Relaxed structures from a DFT study of gaseous WCl3; name: tungsten trichloride

They can include metastable forms and fragments. An ion may have rearranged or come apart. Learned potentials proposed many of the starting structures.

The neutral form of WCl3 (3 Cl and 1 W atoms, quartet), relaxed in ωB97X-D3(BJ):
4
pbc="F F F"
W 0 -0.001 0
Cl -2.168 -0.597 0.03
Cl 1.244 -0.186 1.864
Cl 0.924 0.784 -1.894

The cation of WCl3 (3 Cl and 1 W atoms, charge +1, triplet), relaxed in ωB97X-D3(BJ):
4
pbc="F F F"
W 0.091 0.024 0.002
Cl -2.004 -0.604 0.024
Cl 1.135 -0.191 1.889
Cl 0.778 0.771 -1.914

The anion of WCl3 (3 Cl and 1 W atoms, charge -1, quintet), relaxed in ωB97X-D3(BJ):
4
pbc="F F F"
W -0.234 -0.049 -0.002
Cl -2.528 -0.606 0.044
Cl 1.498 -0.099 1.627
Cl 1.264 0.754 -1.67
